Relaxed structures: Pnma IrSi(101) on P6/mmm BaAg5(10-10)

4 cells of IrSi(101) on 4 of BaAg5(10-10), with [11-1] along [0001]; the film is strained by +1.7% and −3.9% in the plane and +1.5% along its normal. The learned potential PET-MAD placed the film on the substrate, for up to three pairs of terminations. DFT then relaxed up to 6 Å on each side of the interface, with the rest of the substrate held and the rest of the film rigid, and the same atoms of each slab alone.

The interface (60 Ag, 12 Ba, 48 Ir and 48 Si atoms), relaxed in r2SCAN+rVV10:
168
Lattice="-9.0812 0 0 -4.5406 -11.6499 0 0 0 40.32" pbc="T T F"
Ag -9.086 -11.648 6.818
Ag -4.546 -11.648 6.818
Ag -9.086 -5.823 6.818
Ag -4.546 -5.823 6.818
Ag -11.355 -10.229 7.567
Ag -6.814 -10.229 7.567
Ag -11.355 -7.242 7.566
Ag -6.814 -7.242 7.566
Ag -6.814 -4.404 7.567
Ag -2.274 -4.404 7.567
Ag -6.814 -1.417 7.566
Ag -2.274 -1.417 7.566
Ag -9.086 -8.735 8.164
Ag -4.545 -8.735 8.164
Ag -9.086 -2.91 8.164
Ag -4.545 -2.91 8.164
Ag -11.353 -8.736 10.002
Ag -6.812 -8.736 10.002
Ba -9.088 -5.825 10.008
Ba -4.547 -5.825 10.008
Ag -6.812 -2.911 10.002
Ag -2.272 -2.911 10.002
Ba -4.547 0 10.008
Ba -0.006 0 10.008
Ag -9.081 -8.737 11.672
Ag -4.541 -8.737 11.672
Ag -9.081 -2.913 11.672
Ag -4.541 -2.913 11.672
Ag -11.351 -10.194 12.513
Ag -6.811 -10.194 12.513
Ag -11.351 -7.281 12.513
Ag -6.811 -7.281 12.513
Ag -6.811 -4.369 12.513
Ag -2.27 -4.369 12.513
Ag -6.811 -1.456 12.513
Ag -2.27 -1.456 12.513
Ag -9.081 -5.825 13.354
Ag -4.541 -5.825 13.354
Ag -4.541 0 13.354
Ag 0 0 13.354
Ba -9.081 -8.737 15.035
Ba -4.541 -8.737 15.035
Ag -6.811 -5.825 15.035
Ag -2.27 -5.825 15.035
Ba -9.081 -2.913 15.035
Ba -4.541 -2.913 15.035
Ag -6.811 0 15.035
Ag -2.27 0 15.035
Ag -9.089 -5.807 16.618
Ag -9.057 -11.642 16.713
Ag -4.556 -5.827 16.733
Ag -9.059 -0.039 16.669
Ag -11.349 -10.161 17.492
Ag -6.741 -10.23 17.581
Ag -11.362 -7.283 17.55
Ag -6.871 -7.29 17.596
Ag -6.828 -4.348 17.591
Ag -2.284 -4.337 17.601
Ag -6.751 -1.478 17.581
Ag -2.219 -1.466 17.614
Ag -9.086 -8.854 18.334
Ag -4.552 -8.634 18.338
Ag -9.032 -2.877 18.433
Ag -4.536 -2.884 18.428
Ba -9.305 -5.957 19.834
Ba -13.146 -11.521 19.961
Ag -6.742 -8.934 20.126
Ba -4.74 -5.658 20.101
Ba -4.338 -0.032 20.056
Ag -11.465 -8.707 20.163
Ag -2.154 -2.849 20.223
Ag -6.898 -2.872 20.442
Si -6.03 -10.56 22.148
Si -6.834 -7.462 22.172
Si -8.898 -2.019 22.185
Si -7.806 -4.697 22.262
Si -10.419 -8.852 22.48
Si -3.407 -3.199 22.496
Si -11.43 -6.078 22.63
Ir -12.664 -9.69 22.803
Ir -8.142 -9.46 22.817
Ir -10.15 -4.043 22.797
Ir -2.083 -1.236 22.783
Ir -9.11 -6.738 22.873
Ir -5.62 -3.979 22.908
Ir -6.711 -1.035 22.93
Ir -4.595 -6.83 22.959
Si -4.4 -0.127 23.029
Ir -10.264 -10.367 24.499
Ir -5.757 -10.45 24.509
Ir -4.286 -1.977 24.531
Si -12.509 -11.382 24.577
Ir -11.263 -7.615 24.558
Ir -6.781 -7.6 24.615
Ir -7.824 -4.767 24.648
Ir -3.238 -4.761 24.558
Ir -8.921 -1.977 24.584
Si -4.474 -8.46 24.711
Si -6.628 -2.645 24.715
Si -5.548 -5.54 24.759
Si -8.005 -9.705 25.226
Si -2.143 -1.021 25.223
Si -9.07 -6.838 25.282
Si -10.168 -3.949 25.261
Si -4.656 -0.207 26.2
Si -11.395 -6.038 26.347
Si -10.297 -8.916 26.36
Si -3.383 -3.139 26.356
Si -4.695 -10.236 26.749
Si -5.793 -7.309 26.801
Si -6.883 -4.385 26.827
Si -8.004 -1.474 26.765
Ir -11.521 -10.996 26.968
Ir -6.993 -11.03 26.979
Ir -3.537 -8.132 26.992
Ir -4.619 -5.225 27.007
Ir -5.739 -2.297 26.99
Ir -8.088 -8.131 27.057
Ir -9.195 -5.23 27.054
Ir -1.218 -2.317 27.05
Ir -5.638 -8.915 28.714
Ir -6.773 -6.003 28.714
Ir -7.909 -3.091 28.714
Ir -9.044 -0.178 28.714
Ir -10.196 -8.925 28.753
Ir -11.331 -6.013 28.753
Ir -3.385 -3.1 28.753
Ir -4.52 -0.188 28.753
Si -7.937 -9.74 28.973
Si -9.072 -6.828 28.973
Si -10.207 -3.915 28.973
Si -2.261 -1.003 28.973
Si -11.398 -11.022 29.439
Si -3.452 -8.11 29.439
Si -4.587 -5.198 29.439
Si -5.722 -2.285 29.439
Si -4.655 -10.208 30.527
Si -5.79 -7.295 30.527
Si -6.925 -4.383 30.527
Si -8.06 -1.47 30.527
Si -8.134 -11.5 31.056
Ir -6.944 -9.385 31.142
Si -9.269 -8.587 31.056
Ir -8.079 -6.472 31.142
Si -10.404 -5.675 31.056
Ir -9.214 -3.56 31.142
Si -2.458 -2.762 31.056
Ir -1.268 -0.647 31.142
Ir -11.564 -9.407 31.209
Ir -3.618 -6.495 31.209
Ir -4.753 -3.582 31.209
Ir -5.888 -0.67 31.209
Ir -9.145 -10.197 32.812
Ir -10.28 -7.284 32.812
Ir -2.334 -4.372 32.812
Ir -3.469 -1.459 32.812
Ir -4.655 -10.205 32.946
Ir -5.791 -7.292 32.946
Ir -6.926 -4.38 32.946
Ir -8.061 -1.467 32.946
Si -11.372 -10.995 33.172
Si -3.426 -8.083 33.172
Si -4.561 -5.17 33.172
Si -5.697 -2.258 33.172
Si -6.971 -9.425 33.528
Si -8.106 -6.512 33.528
Si -9.242 -3.6 33.528
Si -1.295 -0.687 33.528

The strained slab of Pnma IrSi(101) alone (48 Ir and 48 Si atoms), relaxed in r2SCAN+rVV10:
96
Lattice="-9.0812 0 0 -4.5406 -11.6499 0 0 0 25.6" pbc="T T F"
Si -5.537 -10.519 7.119
Si -6.673 -7.604 7.115
Si -7.804 -4.691 7.115
Si -8.938 -1.781 7.119
Si -10.215 -8.94 7.502
Si -11.351 -6.029 7.491
Si -3.4 -3.119 7.498
Si -4.534 -0.205 7.51
Ir -7.861 -9.73 7.718
Ir -8.997 -6.816 7.712
Ir -10.126 -3.909 7.713
Ir -2.179 -0.998 7.719
Ir -12.459 -9.746 7.876
Ir -4.515 -6.836 7.871
Ir -5.644 -3.928 7.873
Ir -6.777 -1.013 7.88
Ir -5.593 -10.562 9.532
Ir -10.038 -10.526 9.458
Ir -11.174 -7.61 9.453
Ir -6.729 -7.647 9.531
Ir -7.858 -4.742 9.531
Ir -3.217 -4.718 9.454
Ir -8.992 -1.832 9.532
Ir -4.35 -1.811 9.458
Si -12.342 -11.362 9.616
Si -4.397 -8.448 9.614
Si -5.527 -5.537 9.615
Si -6.661 -2.627 9.617
Si -7.875 -9.739 10.148
Si -9.009 -6.827 10.143
Si -10.139 -3.917 10.144
Si -2.193 -1.004 10.149
Si -10.223 -8.926 11.242
Si -11.353 -6.016 11.247
Si -3.403 -3.11 11.244
Si -4.545 -0.195 11.237
Si -4.608 -10.209 11.715
Si -5.746 -7.299 11.715
Si -6.876 -4.388 11.716
Si -8.008 -1.473 11.715
Ir -11.423 -11.017 11.905
Ir -3.477 -8.103 11.904
Ir -4.607 -5.199 11.904
Ir -5.741 -2.29 11.905
Ir -6.908 -11.037 11.97
Ir -8.046 -8.12 11.97
Ir -9.176 -5.213 11.971
Ir -1.227 -2.304 11.971
Ir -5.601 -8.904 13.638
Ir -6.736 -5.991 13.638
Ir -7.871 -3.079 13.638
Ir -9.007 -0.166 13.638
Ir -10.158 -8.914 13.678
Ir -11.294 -6.001 13.678
Ir -3.348 -3.089 13.678
Ir -4.483 -0.176 13.678
Si -7.9 -9.729 13.897
Si -9.035 -6.816 13.897
Si -10.17 -3.904 13.897
Si -2.224 -0.991 13.897
Si -11.361 -11.011 14.364
Si -3.415 -8.098 14.364
Si -4.55 -5.186 14.364
Si -5.685 -2.273 14.364
Si -4.618 -10.196 15.451
Si -5.753 -7.284 15.451
Si -6.888 -4.371 15.451
Si -8.023 -1.459 15.451
Si -8.097 -11.488 15.98
Si -9.232 -8.576 15.98
Si -10.367 -5.663 15.98
Si -2.421 -2.751 15.98
Ir -11.527 -9.395 16.134
Ir -6.906 -9.373 16.067
Ir -8.042 -6.461 16.067
Ir -3.581 -6.483 16.134
Ir -4.716 -3.57 16.134
Ir -9.177 -3.548 16.067
Ir -5.851 -0.658 16.134
Ir -1.231 -0.636 16.067
Ir -9.107 -10.185 17.736
Ir -10.243 -7.272 17.736
Ir -2.297 -4.36 17.736
Ir -3.432 -1.448 17.736
Ir -4.618 -10.193 17.87
Ir -5.753 -7.281 17.87
Ir -6.889 -4.368 17.87
Ir -8.024 -1.456 17.87
Si -11.335 -10.984 18.096
Si -3.389 -8.071 18.096
Si -4.524 -5.159 18.096
Si -5.659 -2.246 18.096
Si -6.934 -9.413 18.453
Si -8.069 -6.5 18.453
Si -9.204 -3.588 18.453
Si -1.258 -0.676 18.453

The interface (60 Ag, 12 Ba, 48 Ir and 48 Si atoms), relaxed in r2SCAN+rVV10:
168
Lattice="-9.0812 0 0 -4.5406 -11.6499 0 0 0 40.32" pbc="T T F"
Ba -9.078 -8.738 7.075
Ba -4.537 -8.738 7.075
Ba -9.078 -2.913 7.075
Ba -4.537 -2.913 7.075
Ag -6.815 -5.826 7.234
Ag -2.275 -5.826 7.234
Ag -6.815 -0.001 7.234
Ag -2.275 -0.001 7.234
Ag -9.085 -11.647 8.895
Ag -4.545 -11.647 8.895
Ag -9.085 -5.822 8.895
Ag -4.545 -5.822 8.895
Ag -11.354 -10.174 9.666
Ag -6.813 -10.174 9.666
Ag -11.353 -7.3 9.67
Ag -6.813 -7.3 9.67
Ag -6.813 -4.349 9.666
Ag -2.273 -4.349 9.666
Ag -6.813 -1.475 9.67
Ag -2.272 -1.475 9.67
Ag -9.084 -8.736 10.477
Ag -4.543 -8.736 10.477
Ag -9.084 -2.911 10.477
Ag -4.543 -2.911 10.477
Ag -11.351 -8.737 12.185
Ag -6.811 -8.737 12.185
Ba -9.081 -5.825 12.185
Ba -4.541 -5.825 12.185
Ag -6.811 -2.913 12.185
Ag -2.27 -2.913 12.185
Ba -4.541 0 12.185
Ba 0 0 12.185
Ag -9.081 -8.737 13.866
Ag -4.541 -8.737 13.866
Ag -9.081 -2.913 13.866
Ag -4.541 -2.913 13.866
Ag -11.351 -10.194 14.707
Ag -6.811 -10.194 14.707
Ag -11.351 -7.281 14.707
Ag -6.811 -7.281 14.707
Ag -6.811 -4.369 14.707
Ag -2.27 -4.369 14.707
Ag -6.811 -1.456 14.707
Ag -2.27 -1.456 14.707
Ag -9.081 -5.825 15.548
Ag -4.541 -5.825 15.548
Ag -4.541 0 15.548
Ag 0 0 15.548
Ba -4.554 -8.731 17.121
Ag -11.363 -11.624 17.221
Ba -9.077 -8.733 17.243
Ba -9.123 -2.928 17.223
Ba -4.474 -2.946 17.243
Ag -6.738 -11.644 17.309
Ag -6.836 -5.832 17.255
Ag -2.272 -5.822 17.316
Ag -4.468 -0.123 18.914
Ag -4.558 -5.714 19.056
Ag -9.136 -5.867 19.187
Ag -9.088 -0.074 19.189
Ag -6.732 -1.516 19.515
Ag -6.727 -7.369 19.688
Ag -6.858 -4.431 19.743
Ag -11.11 -10.278 19.771
Ag -11.571 -7.247 19.834
Ag -7.019 -10.221 19.926
Ag -2.283 -1.48 19.97
Ag -2.231 -4.391 20.068
Ag -4.497 -9.133 20.163
Ag -8.982 -2.861 20.424
Ag -9.219 -8.363 20.515
Ag -4.583 -2.953 20.568
Si -12.45 -10.722 21.92
Si -5.509 -5.037 21.949
Si -4.444 -7.564 21.988
Si -6.923 -2.073 21.96
Si -9.067 -6.294 22.334
Si -2.408 -0.318 22.339
Si -7.955 -9.188 22.442
Ir -5.696 -9.874 22.6
Ir -6.733 -7.101 22.633
Ir -7.755 -4.343 22.637
Si -10.147 -3.326 22.574
Ir -4.661 -1.138 22.642
Ir -9.19 -0.989 22.554
Ir -10.27 -9.951 22.663
Ir -11.298 -7.065 22.704
Ir -3.325 -4.238 22.74
Ir -7.844 -10.745 24.336
Ir -8.905 -7.88 24.335
Ir -10.007 -5.018 24.346
Ir -6.857 -1.922 24.315
Ir -2.243 -1.905 24.264
Ir -12.439 -10.73 24.363
Ir -4.41 -7.924 24.391
Ir -5.511 -5.04 24.387
Si -4.52 -2.841 24.398
Si -10.141 -11.543 24.48
Si -11.199 -8.668 24.492
Si -3.24 -5.799 24.536
Si -5.649 -9.96 25.018
Si -7.846 -4.123 25.033
Si -9.118 -1.19 24.972
Si -6.736 -7.058 25.059
Si -10.308 -3.32 26.018
Si -7.965 -9.152 26.12
Si -9.061 -6.251 26.115
Si -2.337 -0.401 26.112
Si -5.808 -1.687 26.533
Si -11.469 -10.425 26.565
Si -3.473 -7.529 26.583
Si -4.582 -4.593 26.554
Ir -3.549 -2.455 26.746
Ir -4.675 -11.26 26.806
Ir -9.208 -11.224 26.761
Ir -10.286 -8.354 26.775
Ir -5.764 -8.379 26.826
Ir -2.327 -5.452 26.78
Ir -6.895 -5.423 26.824
Ir -8.113 -2.464 26.777
Ir -12.439 -9.123 28.487
Ir -7.915 -9.133 28.526
Ir -9.05 -6.221 28.526
Ir -4.493 -6.211 28.487
Ir -10.185 -3.308 28.526
Ir -5.628 -3.298 28.487
Ir -6.763 -0.386 28.487
Ir -2.239 -0.396 28.526
Si -5.656 -9.948 28.746
Si -6.791 -7.036 28.746
Si -7.927 -4.123 28.746
Si -9.062 -1.211 28.746
Si -9.117 -11.23 29.212
Si -10.252 -8.318 29.212
Si -2.307 -5.405 29.212
Si -3.442 -2.493 29.212
Si -11.455 -10.416 30.3
Si -3.509 -7.503 30.3
Si -4.644 -4.591 30.3
Si -5.78 -1.678 30.3
Si -6.988 -8.795 30.829
Si -8.123 -5.883 30.829
Si -9.259 -2.97 30.829
Si -1.312 -0.058 30.829
Ir -4.663 -9.593 30.915
Ir -5.798 -6.68 30.915
Ir -6.933 -3.768 30.915
Ir -8.068 -0.855 30.915
Ir -9.283 -9.615 30.982
Ir -10.418 -6.702 30.982
Ir -2.473 -3.79 30.982
Ir -3.608 -0.878 30.982
Ir -6.864 -10.404 32.585
Ir -7.999 -7.492 32.585
Ir -9.134 -4.58 32.585
Ir -1.188 -1.667 32.585
Ir -11.456 -10.413 32.719
Ir -3.51 -7.5 32.719
Ir -4.645 -4.588 32.719
Ir -5.78 -1.675 32.719
Si -9.091 -11.203 32.945
Si -10.227 -8.291 32.945
Si -2.281 -5.378 32.945
Si -3.416 -2.466 32.945
Si -4.69 -9.633 33.301
Si -5.825 -6.72 33.301
Si -6.961 -3.808 33.301
Si -8.096 -0.895 33.301
